Relaxed structures: amorphous Si35Te65

A learned potential made each cell by melting and quenching, and DFT then relaxed it at 0 K.

A cell of the glass, with its volume free (Si35Te65), relaxed in r2SCAN+rVV10:
100
Lattice="15.2458 0 0 0 15.2458 0 0 0 15.2458" pbc="T T T"
Te 11.52 13.446 0.155
Si 5.035 6.412 0.702
Si 2.062 8.264 0.66
Si 14.997 8.278 0.667
Te 2.596 5.82 0.985
Te 10.671 8.289 0.992
Te 0.127 14.297 1.118
Si 9.335 13.481 1.442
Si 0.119 1.523 1.583
Te 12.99 2.405 1.593
Te 4.991 2.618 1.766
Te 9.206 4.046 2.048
Te 5.215 10.136 2.033
Si 2.846 9.454 2.549
Si 12.215 9.267 2.718
Te 8.561 11.449 2.712
Te 12.591 11.796 2.834
Si 6.867 3.872 2.977
Te 6.221 6.372 2.953
Te 9.68 0.13 3.083
Te 14.436 8.22 3.124
Te 5.723 14.124 3.103
Te 1.434 11.43 3.343
Si 1.216 2.143 3.562
Si 3.573 2.201 3.841
Si 13.383 3.44 3.852
Te 0.424 4.484 3.963
Te 12.086 5.52 4.345
Si 10.548 11.409 4.29
Si 7.509 0.109 4.403
Si 9.774 4.596 4.464
Te 2.759 7.974 4.609
Si 7.231 2.442 4.892
Te 10.927 8.986 4.858
Te 3.983 15.196 4.946
Te 0.426 0.506 5.339
Si 1.894 10.185 5.532
Te 13.129 1.663 5.646
Te 8.464 6.506 5.596
Te 3.681 3.873 5.778
Te 7.251 9.765 5.89
Te 9.528 2.64 6.03
Te 3.736 11.747 6.125
Te 7.394 13.316 6.123
Te 10.536 12.815 6.396
Te 13.437 12.36 6.456
Si 5.996 3.279 6.661
Te 15.201 7.246 6.897
Si 7.087 5.296 7.377
Si 0.631 9.603 7.498
Te 5.044 6.916 7.876
Si 6.224 9.294 8
Si 4.371 10.73 8.318
Si 13.91 10.744 8.3
Te 6.523 1.61 8.457
Te 12.481 14.895 8.557
Te 14.47 3.498 8.668
Te 12.177 5.044 8.691
Te 12.063 9.079 8.807
Si 13.639 7.094 8.884
Te 3.264 14.343 8.891
Te 7.5 13.266 8.953
Te 2.729 3.092 9.096
Te 2.345 9.646 9.415
Si 5.096 12.664 9.442
Te 8.43 5.119 9.537
Si 4.375 1.231 9.689
Te 10.746 1.485 9.693
Te 7.675 9.278 10.089
Te 14.467 11.899 10.504
Te 4.713 6.317 10.578
Si 12.524 13.531 10.702
Si 7.162 6.916 10.811
Si 14.914 4.37 10.985
Te 15.049 6.911 10.998
Te 10.215 12.82 11.53
Te 1.899 3.43 11.745
Si 11.842 1.734 11.932
Te 5.296 12.115 11.902
Te 5.268 1.103 12.043
Te 1.616 14.414 12.117
Te 11.136 7.68 12.21
Te 13.411 15.077 12.499
Te 13.059 3.816 12.669
Si 4.074 14.189 12.654
Si 7.581 6.722 13.132
Te 9.811 1.611 13.432
Te 9.808 5.598 13.452
Si 9.952 14.316 13.603
Te 3.13 9.199 13.841
Te 5.856 5.052 13.957
Te 7.411 9.034 14.154
Si 12.376 8.058 14.396
Te 13.944 10.059 14.463
Si 1.728 15.059 14.572
Te 7.733 13.796 14.746
Te 1.543 2.333 14.906
Te 14.023 6.18 14.935
Te 3.946 14.028 15.149
Si 5.18 8.658 15.229

A cell of the glass, with its volume free (Si35Te65), relaxed in r2SCAN+rVV10:
100
Lattice="15.1987 0 0 0 15.1987 0 0 0 15.1987" pbc="T T T"
Si 7.095 14.972 0.114
Te 2.163 5.734 0.468
Te 3.936 1.421 0.583
Si 5.707 3.21 0.579
Te 0.784 9.602 0.664
Te 7.987 2.057 0.976
Te 8.234 9.942 0.979
Te 9.368 5.021 1.271
Te 4.785 9.024 1.52
Si 8.428 12.43 1.474
Te 10.81 0.416 1.645
Si 12.197 9.841 1.613
Te 15.16 0.211 1.698
Si 2.572 7.904 1.705
Te 6.183 13.496 1.931
Te 13.018 12.234 1.973
Si 1.476 13.401 2.07
Te 13.581 4.384 2.316
Si 0.165 11.471 2.43
Si 10.138 9.223 2.505
Te 5.374 4.722 2.569
Si 10.182 6.876 2.792
Te 13.755 8.214 2.884
Si 7.792 4.203 3.172
Si 12.338 6.227 3.519
Te 9.872 12.918 3.496
Te 3.009 13.653 4.041
Si 15.098 1.114 4.057
Te 10.968 1.597 4.131
Si 13.244 2.599 4.079
Te 2.098 7.08 4.055
Si 9.767 10.562 4.394
Te 2.039 2.393 4.624
Te 8.362 6.475 4.58
Te 0.268 10.716 4.815
Te 7.275 0.615 4.921
Te 4.574 7.719 5.015
Si 7.475 3.071 5.286
Te 7.605 9.925 5.588
Si 1.128 12.962 5.603
Si 12.272 5.735 5.846
Te 14.399 14.645 5.8
Te 3.983 10.2 6.137
Te 5.314 4.036 6.272
Te 13.482 3.624 6.375
Si 9.959 5.641 6.397
Te 11.318 10.784 6.403
Te 5.855 13.099 6.948
Te 2.49 1.047 7.034
Te 9.264 3.353 7.092
Si 6.489 0.321 7.307
Te 13.262 7.505 7.34
Si 9.255 9.824 7.453
Si 4.79 1.964 7.652
Te 2.072 12.455 7.848
Te 1.488 4.523 8.161
Te 9.33 7.261 8.316
Te 1.057 8.961 8.452
Si 3.553 9.386 8.483
Te 4.371 7.046 9.013
Te 8.304 0.323 9.07
Si 6.37 12.112 9.218
Te 14.406 12.606 9.167
Si 1.868 6.74 9.338
Si 11.751 7.011 9.328
Te 8.503 10.747 9.649
Te 14.098 1.465 9.759
Te 12.374 4.669 10.045
Te 11.689 13.226 10.03
Te 4.824 2.603 10.11
Si 2.425 3.416 10.215
Te 4.373 11.003 10.304
Te 12.095 9.052 10.752
Te 6.803 14.007 10.849
Te 2.401 14.711 10.987
Si 1.056 1.675 11.06
Si 12.675 15.149 11.239
Si 0.4 13.185 11.392
Te 0.623 6.672 11.531
Te 9.175 5.649 11.787
Te 10.571 1.095 12.045
Te 1.097 10.836 12.07
Si 2.035 4.691 12.18
Si 11.473 4.821 12.448
Te 4.325 7.984 12.58
Si 11.298 8.358 13.086
Te 14.086 14.26 13.133
Te 0.815 2.783 13.344
Te 8.841 7.866 13.4
Te 5.332 0.394 13.622
Si 3.618 5.767 13.58
Te 6.192 11.356 13.613
Te 5.85 4.587 13.674
Te 11.635 2.785 13.919
Te 12.662 6.44 13.968
Si 4.428 9.817 14.315
Te 12.183 10.37 14.322
Si 2.355 10.949 14.287
Te 9.134 13.659 14.546
Te 2.575 13.342 15.013

A cell of the glass, with its volume free (Si35Te65), relaxed in r2SCAN+rVV10:
100
Lattice="15.1916 0 0 0 15.1916 0 0 0 15.1916" pbc="T T T"
Si 3.234 0.791 0.063
Te 5.495 6.233 0.052
Si 9.388 7.71 0.196
Te 1.922 8.116 0.56
Te 5.194 10.504 0.949
Te 5.276 2.001 1
Te 10.626 12.803 0.999
Te 12.993 4.67 1.056
Te 8.014 13.764 1.277
Si 12.702 7.151 1.363
Te 1.293 0.824 1.68
Si 3.548 6.388 1.696
Te 2.117 4.339 1.813
Si 14.777 8.232 1.862
Te 14.317 10.71 1.876
Si 3.433 9.437 2.349
Te 8.919 8.261 2.586
Te 10.302 1.589 2.753
Si 3.886 2.853 2.933
Si 11.262 7.579 3.259
Te 7.723 4.382 3.824
Te 4.341 7.557 3.78
Te 2.635 11.31 3.801
Si 7.94 13.667 3.801
Te 13.911 2.581 3.974
Te 14.751 13.7 3.989
Te 2.687 0.93 4.068
Si 0.337 10.313 4.126
Te 0.376 7.762 4.188
Te 6.335 11.766 4.318
Si 8.609 2.121 4.53
Te 12.221 9.54 4.542
Te 11.324 5.446 4.631
Te 10.308 13.121 4.6
Te 6.692 0.469 4.698
Si 11.094 0.324 4.792
Te 5.172 4.023 4.792
Si 13.423 0.34 5.037
Te 8.947 9.976 6.02
Te 1.931 3.941 6.11
Te 14.624 11.614 6.121
Si 14.808 2.98 6.265
Te 10.072 1.768 6.6
Si 11.087 8.891 6.674
Si 10.628 6.575 6.785
Si 5.917 11.956 6.839
Te 3.785 13.298 7.037
Te 0.777 6.41 7.245
Te 14.181 0.816 7.41
Te 8.208 6.349 7.613
Te 5.428 9.597 7.74
Si 14.103 4.626 7.782
Si 7.83 8.846 7.936
Te 7.844 13.131 7.996
Te 14.583 9.187 8.247
Te 6.257 1.99 8.366
Te 11.907 5.368 8.623
Si 12.146 9.665 8.612
Te 11.868 12.193 8.786
Te 3.838 5.016 9.082
Si 6.452 14.797 9.259
Si 4.223 14.135 9.393
Si 1.526 5.8 9.644
Te 2.848 1.016 9.683
Te 2.351 10.793 9.664
Te 15.162 3.789 9.949
Te 8.685 9.79 10.129
Te 0.603 14.59 10.26
Te 11.094 8.498 10.596
Te 11.733 0.428 10.684
Si 7.086 2.353 10.745
Te 9.175 3.744 10.674
Te 13.528 12.13 11.016
Si 3.695 12.465 10.975
Te 6.218 7.267 11.234
Si 1.276 7.344 11.437
Si 4.545 5.377 11.477
Te 7.479 15.181 11.54
Si 2.509 9.35 11.701
Te 5.841 11.357 11.811
Si 10.883 2.414 11.98
Te 12.506 4.347 12.322
Te 14.235 7.651 12.336
Si 4.802 9.085 12.325
Si 12.277 13.827 12.417
Te 5.475 3.251 12.465
Si 0.902 14.659 12.78
Te 2.462 5.643 12.909
Si 2.574 13.009 12.99
Te 1.75 1.759 13.43
Te 10.325 12.548 13.438
Te 1.348 10.83 13.493
Te 8.088 9.367 14.022
Te 14.006 14.244 14.209
Te 10.363 1.81 14.374
Si 11.208 4.231 14.482
Si 5.678 8.676 14.497
Te 11.702 8.41 14.633
Te 4.34 13.831 14.622
Te 8.948 5.265 14.865

A cell of the glass, with its volume free (Si35Te65), relaxed in r2SCAN+rVV10:
100
Lattice="15.2601 0 0 0 15.2601 0 0 0 15.2601" pbc="T T T"
Si 7.153 6.838 0.097
Si 5.831 10.316 0.421
Te 13.423 11.575 0.741
Te 3.385 9.873 0.781
Te 9.767 3.094 0.955
Si 5.643 3.653 1.149
Te 13.688 0.231 1.221
Te 10.159 13.858 1.216
Si 0.969 15.172 1.267
Te 9.339 7.167 1.414
Te 5.272 6.113 1.674
Si 9.352 9.732 1.676
Te 5.587 15.145 2.233
Te 2.109 1.97 2.251
Te 1.506 13.002 2.447
Si 11.913 12.546 2.535
Te 6.997 10.15 2.619
Te 15.156 9.522 3.152
Te 5.869 2.467 3.349
Si 13.227 14.331 3.441
Te 10.928 10.414 3.58
Te 0.838 6.727 3.718
Te 11.912 6.698 3.713
Te 13.471 2.853 3.845
Te 2.902 4.63 4.401
Te 8.013 6.009 4.425
Si 0.036 13.674 4.38
Si 5.962 14.087 4.526
Te 8.154 12.845 4.598
Si 12.337 0.792 4.802
Te 9.88 1.399 4.831
Te 4.359 8.678 5.043
Te 1.383 0.432 5.247
Si 14 6.48 5.153
Te 4.022 12.58 5.173
Si 10.303 6.223 5.618
Si 0.285 9.748 5.579
Si 13.509 4.305 5.925
Si 4.077 6.264 5.874
Si 8.638 14.842 6.07
Te 6.344 0.648 6.249
Te 14.869 12.108 6.327
Te 6.276 5.074 6.478
Si 2.36 9.03 6.6
Te 13.906 8.289 6.936
Te 9.445 8.152 6.998
Te 10.755 11.883 7.047
Te 12.901 0.184 7.18
Si 15.203 1.146 7.219
Te 11.303 4.53 7.175
Si 4.707 11.845 7.51
Te 15.255 3.622 7.626
Te 6.769 10.416 7.717
Te 2.497 6.786 7.805
Si 9.259 13.683 8.021
Te 2.698 10.743 8.468
Si 7.488 12.447 9.039
Te 1.113 15.206 9.11
Te 5.245 13.621 9.218
Te 11.024 8.482 9.307
Si 11.696 11.209 9.298
Te 14.071 11.21 9.616
Te 8.112 5.155 9.809
Te 10.393 14.889 9.901
Te 7.778 2.441 10.139
Te 12.584 4.211 10.701
Te 14.585 7.832 10.77
Si 10.6 12.585 10.888
Te 1.572 4.321 11.074
Te 14.697 0.629 11.185
Te 4.013 1.234 11.269
Te 8.247 11.854 11.421
Si 14.628 5.446 11.536
Te 9.183 8.218 11.482
Si 6.057 2.483 12.002
Si 9.164 5.697 12.026
Te 3.329 8.336 12.032
Si 0.757 2.394 12.461
Te 5.274 4.816 12.62
Te 4.7 12.081 12.632
Si 11.168 4.711 12.749
Si 0.883 8.443 12.652
Te 12.286 13.066 12.694
Te 0.67 10.923 13.116
Si 2.664 1.447 13.402
Si 3.087 10.339 13.559
Te 10.761 2.409 13.735
Si 7.536 5.198 13.707
Si 14.412 5.488 13.832
Te 6.599 8.747 13.821
Te 6.922 1.131 13.943
Te 12.142 6.336 14.397
Te 2.162 14.469 14.403
Te 14.686 3.077 14.494
Te 9.834 10.317 14.525
Te 0.727 7.132 14.849
Si 11.325 12.302 14.861
Te 6.104 12.677 14.949
Si 7.544 3.287 15.059
Te 3.261 3.269 15.241

A cell of the glass, with its volume free (Si35Te65), relaxed in r2SCAN+rVV10:
100
Lattice="15.2916 0 0 0 15.2916 0 0 0 15.2916" pbc="T T T"
Si 11.758 7.233 0.044
Te 4.571 3.251 0.203
Te 0.536 11.285 0.196
Te 6.59 8.254 0.722
Si 6.932 3.409 1.049
Te 13.804 8.266 1.149
Te 13.5 0.1 1.185
Si 2.811 11.575 1.183
Si 7.555 1.167 1.307
Si 14.785 5.913 1.322
Si 8.089 6.335 1.286
Si 11.068 14.639 1.297
Te 9.446 11.226 1.534
Te 3.176 9.154 1.674
Te 1.86 5.778 2.151
Te 10.417 6.841 2.237
Si 4.054 2.018 2.352
Te 1.581 1.488 2.5
Te 9.721 1.067 2.607
Te 5.648 0.099 2.662
Si 11.201 12.718 2.664
Si 5.421 9.049 2.839
Te 13.367 4.518 2.905
Te 13.552 11.847 2.908
Te 7.285 4.868 3.133
Te 2.432 12.776 3.386
Te 9.584 9.254 3.499
Si 1.718 3.742 3.649
Te 6.231 11.312 3.652
Te 4.175 3.67 4.271
Te 13.196 6.911 4.548
Te 1.098 8.526 4.832
Te 5.11 7.624 4.903
Si 4.034 11.507 4.912
Te 10.703 13.218 5.123
Si 12.896 12.002 5.316
Si 3.364 9.331 5.718
Te 12.135 2.514 5.931
Te 0.403 15.109 6.007
Te 1.122 3.972 6.075
Te 12.608 9.739 6.419
Te 7.404 3.042 6.642
Te 6.882 13.705 6.572
Si 14.032 3.904 6.832
Si 15.064 9.28 6.848
Te 4.162 13.134 6.827
Si 14.417 13.058 6.784
Si 13.206 6.089 6.972
Te 3.661 1.643 7.566
Te 0.864 11.419 7.655
Te 10.792 6.028 7.792
Si 11.105 3.541 8.021
Te 3.079 8.516 8.191
Te 9.674 0.081 8.341
Si 6.023 1.78 8.326
Si 15.054 0.482 8.384
Si 9.08 2.524 8.429
Te 14.677 7.409 8.546
Te 7.027 10.395 8.526
Te 13.125 14.168 8.694
Si 7.199 15.035 8.659
Si 14.552 2.77 8.8
Te 4.986 5.423 9.452
Si 2.706 1.831 9.915
Te 10.543 9.238 9.945
Te 1.194 3.899 9.962
Te 12.364 2.698 10.061
Si 5.957 3.19 10.152
Si 3.841 9.741 10.347
Te 1.265 15.106 10.29
Te 3.552 12.221 10.413
Si 6.084 9.163 10.531
Si 7.875 11.777 10.481
Te 10.391 11.948 10.491
Te 8.39 3.191 10.81
Te 14.033 11.526 10.862
Te 6.848 14.042 10.936
Te 6.77 6.825 11.068
Te 11.79 5.949 11.546
Te 4.459 1.889 11.739
Si 11.699 8.439 12.017
Te 14.103 9.183 12.34
Te 12.858 15.198 12.297
Te 2.551 9.174 12.48
Te 7.085 10.419 12.473
Si 2.654 11.709 12.731
Si 13.857 12.983 12.963
Si 0.849 12.966 13.633
Te 0.566 2.167 13.886
Si 12.423 5.354 13.916
Te 10.165 8.669 14.039
Te 14.916 5.341 14.134
Te 7.742 0.463 14.254
Si 13.51 1.362 14.295
Te 11.553 3.021 14.407
Te 2.066 15.067 14.375
Te 9.972 13.747 14.471
Te 8.238 4.757 14.622
Te 12.331 11.853 14.615
Te 4.328 12.447 14.628

A cell of the glass, with its volume free (Si35Te65), relaxed in r2SCAN+rVV10:
100
Lattice="15.1522 0 0 0 15.1522 0 0 0 15.1522" pbc="T T T"
Te 11.469 2.987 0.233
Si 3.92 12.495 0.597
Si 13.913 2.734 0.828
Te 3.876 7.265 0.795
Te 14.941 7.212 0.91
Si 9.082 8.549 1.059
Si 1.883 5.838 1.409
Te 9.706 10.986 1.459
Te 13.565 11.597 1.535
Te 14.636 0.43 1.617
Si 2.905 9.397 1.639
Te 10.839 6.841 1.727
Si 5.265 0.245 1.829
Te 2.949 14.446 1.788
Si 8.636 0.082 2.009
Te 4.953 10.796 2.154
Si 11.002 1.974 2.483
Te 10.935 14.589 2.679
Te 8.541 2.63 2.832
Te 13.914 4.437 2.769
Te 7.312 7.964 2.762
Te 4.985 2.47 3.045
Te 6.853 13.802 2.984
Te 1.067 9.001 3.157
Si 9.285 6.728 3.741
Te 1.8 5.027 3.851
Te 12.669 2.46 4.315
Te 4.277 6.198 4.525
Te 8.844 4.611 4.951
Te 1.8 0.955 5.178
Te 1.927 12.039 5.241
Te 13.252 10.555 5.298
Si 4.23 1.661 5.359
Te 12.575 6.577 5.532
Te 9.639 12.167 5.664
Te 10.209 7.995 5.779
Te 5.454 12.865 6.147
Te 4.535 9.791 6.361
Si 0.387 10.355 6.367
Si 3.39 7.589 6.465
Si 5.576 0.191 6.583
Te 7.025 8.49 6.635
Te 0.923 7.911 6.734
Si 1.366 14.106 6.696
Te 7.914 1.047 6.771
Te 4.624 3.771 6.754
Te 13.999 14.551 6.864
Te 14.714 3.694 7.208
Si 13.186 12.162 7.243
Si 7.664 12.387 7.237
Si 12.73 5.216 7.636
Si 10.902 12.218 7.86
Te 10.875 3.579 8.251
Si 7.69 10.272 8.321
Si 8.142 14.328 8.453
Si 4.681 0.271 8.733
Te 3.866 6.459 8.691
Te 14.921 11.081 8.709
Te 2.418 14.238 9.01
Te 10.582 14.409 9.098
Te 7.505 5.644 9.193
Te 10.081 10.193 9.211
Te 4.973 2.647 9.365
Si 14.596 4.035 9.73
Te 13.613 6.39 9.696
Si 9.555 4.535 10.19
Si 4.415 8.319 10.316
Te 6.37 14.253 10.257
Te 6.388 9.948 10.49
Te 1.655 3.732 10.849
Te 2.773 10.174 10.783
Te 13.183 2.312 10.953
Te 12.876 11.959 11.254
Te 8.925 2.363 11.353
Si 6.741 5.613 11.577
Te 10.67 6.169 11.78
Te 0.627 8.772 12.026
Si 0.17 2.312 12.311
Te 4.582 6.706 12.273
Te 9.006 12.851 12.596
Si 7.077 3.521 12.657
Te 1.27 0.08 12.805
Si 14.154 10.535 12.894
Si 8.456 6.382 12.998
Te 5.116 1.963 13.089
Si 11.392 12.667 13.207
Te 14.05 5.74 13.692
Te 8.32 8.763 13.819
Te 5.268 13.173 13.752
Te 12.272 14.959 13.763
Te 12.345 9.012 13.851
Si 0.031 3.603 14.255
Si 14.674 14.43 14.45
Te 8.612 0.146 14.624
Te 2.187 10.985 14.643
Si 14.941 12.032 14.641
Si 6.051 0.242 14.7
Te 7.891 4.656 14.779
Si 11.682 11.153 15.041
Te 2.382 3.839 15.095
